Relaxed crystal structures

LiCuZnSnS4 (I-4), relaxed in r2SCAN+rVV10:
{"group": "I-4", "cell": {"a": 5.396, "c": 11.054}, "sites": [["Zn", "2a", 0, 0, 0], ["Sn", "2b", 0, 0, 0.5], ["Li", "2c", 0, 0.5, 0.25], ["Cu", "2d", 0, 0.5, 0.75], ["S", "8g", 0.2498, 0.2367, 0.1288]]}

NaLiZnSnS4 (I-4), relaxed in r2SCAN+rVV10:
{"group": "I-4", "cell": {"a": 5.444, "c": 12.25}, "sites": [["Zn", "2a", 0, 0, 0], ["Sn", "2b", 0, 0, 0.5], ["Li", "2c", 0, 0.5, 0.25], ["Na", "2d", 0, 0.5, 0.75], ["S", "8g", 0.2293, 0.2614, 0.114]]}

NaLiSnWN4 (I-4), relaxed in r2SCAN+rVV10:
{"group": "I-4", "cell": {"a": 4.65, "c": 10.193}, "sites": [["W", "2a", 0, 0, 0], ["Sn", "2b", 0, 0, 0.5], ["Li", "2c", 0, 0.5, 0.25], ["Na", "2d", 0, 0.5, 0.75], ["N", "8g", 0.2127, 0.2498, 0.106]]}

LiBaAgSnS4 (I-4), relaxed in r2SCAN+rVV10:
{"group": "I-4", "cell": {"a": 6.847, "c": 8.195}, "sites": [["Ba", "2a", 0, 0, 0], ["Sn", "2b", 0, 0, 0.5], ["Li", "2c", 0, 0.5, 0.25], ["Ag", "2d", 0, 0.5, 0.75], ["S", "8g", 0.2912, 0.3052, 0.1687]]}

HgCdSnGeAs4 (I-4), relaxed in r2SCAN+rVV10:
{"group": "I-4", "cell": {"a": 5.885, "c": 12.241}, "sites": [["Ge", "2a", 0, 0, 0], ["Sn", "2b", 0, 0, 0.5], ["Cd", "2c", 0, 0.5, 0.25], ["Hg", "2d", 0, 0.5, 0.75], ["As", "8g", 0.2353, 0.2361, 0.1213]]}

AgCuZnSnO4 (I-4), relaxed in r2SCAN+rVV10:
{"group": "I-4", "cell": {"a": 4.639, "c": 10.151}, "sites": [["Zn", "2a", 0, 0, 0], ["Sn", "2b", 0, 0, 0.5], ["Cu", "2c", 0, 0.5, 0.25], ["Ag", "2d", 0, 0.5, 0.75], ["O", "8g", 0.2207, 0.2771, 0.1071]]}

SrAgAuSnS4 (I-4), relaxed in r2SCAN+rVV10:
{"group": "I-4", "cell": {"a": 6.94, "c": 7.719}, "sites": [["Sr", "2a", 0, 0, 0], ["Sn", "2b", 0, 0, 0.5], ["Au", "2c", 0, 0.5, 0.25], ["Ag", "2d", 0, 0.5, 0.75], ["S", "8g", 0.297, 0.3011, 0.1777]]}

LiCaCuSnS4 (I-4), relaxed in r2SCAN+rVV10:
{"group": "I-4", "cell": {"a": 6.291, "c": 8.692}, "sites": [["Ca", "2a", 0, 0, 0], ["Sn", "2b", 0, 0, 0.5], ["Li", "2c", 0, 0.5, 0.25], ["Cu", "2d", 0, 0.5, 0.75], ["S", "8g", 0.2844, 0.2693, 0.1543]]}

AgAuPbSn4Bi (I-4), relaxed in PBEsol:
{"group": "I-4", "cell": {"a": 4.477, "c": 20.955}, "sites": [["Ag", "2a", 0, 0, 0], ["Au", "2b", 0, 0, 0.5], ["Pb", "2c", 0, 0.5, 0.25], ["Bi", "2d", 0, 0.5, 0.75], ["Sn", "8g", 0.2504, 0.2536, 0.1102]]}

LiBaCuSnS4 (I-4), relaxed in r2SCAN+rVV10:
{"group": "I-4", "cell": {"a": 6.649, "c": 8.348}, "sites": [["Ba", "2a", 0, 0, 0], ["Sn", "2b", 0, 0, 0.5], ["Li", "2c", 0, 0.5, 0.25], ["Cu", "2d", 0, 0.5, 0.75], ["S", "8g", 0.3056, 0.2845, 0.1713]]}

LiBaAgSnS4 (I-4), relaxed in r2SCAN:
{"group": "I-4", "cell": {"a": 6.87, "c": 8.304}, "sites": [["Ba", "2a", 0, 0, 0], ["Sn", "2b", 0, 0, 0.5], ["Li", "2c", 0, 0.5, 0.25], ["Ag", "2d", 0, 0.5, 0.75], ["S", "8g", 0.2924, 0.3058, 0.1677]]}
